Relaxed surfaces of VAlO4H2 (C2/m)

Miller indices refer to the conventional cell with roughly a = 9.2 Å, b = 2.9 Å, c = 5.1 Å, beta = 102.2°. A slab's termination, or an adsorbate's site, needn't be the most stable one. Unless it was free, the lattice is the bulk crystal's, which may come from another functional.

A (100) slab (6 Al, 12 H, 24 O and 6 V atoms), relaxed in r2SCAN+rVV10:
48
Lattice="2.9185 0 0 0 10.3581 0 0 0 27.5797" pbc="T T F"
H 0 3.115 7.359
H 0 8.294 7.359
O 0 3.336 8.293
O 0 8.515 8.293
O 1.459 1.007 8.416
O 1.459 6.186 8.416
V 0 0.041 9.269
V 0 5.22 9.269
Al 1.459 2.579 9.374
Al 1.459 7.758 9.374
O 1.459 4.214 10.217
O 1.459 9.393 10.217
O 0 1.847 10.354
O 0 7.026 10.354
H 0 1.882 11.376
H 0 7.061 11.376
H 1.459 4.274 11.751
H 1.459 9.453 11.751
O 1.459 4.316 12.773
O 1.459 9.495 12.773
O 0 1.945 12.874
O 0 7.124 12.874
V 1.459 0.975 13.79
Al 0 3.564 13.79
V 1.459 6.154 13.79
Al 0 8.743 13.79
O 0 0.004 14.706
O 0 5.183 14.706
O 1.459 2.812 14.807
O 1.459 7.992 14.807
H 1.459 2.854 15.829
H 1.459 8.034 15.829
H 0 0.068 16.204
H 0 5.247 16.204
O 0 0.102 17.226
O 0 5.281 17.226
O 1.459 2.915 17.363
O 1.459 8.094 17.363
Al 1.459 4.55 18.206
Al 1.459 9.729 18.206
V 0 1.909 18.311
V 0 7.088 18.311
O 1.459 0.942 19.164
O 1.459 6.121 19.164
O 0 3.792 19.287
O 0 8.971 19.287
H 0 4.014 20.221
H 0 9.192 20.221
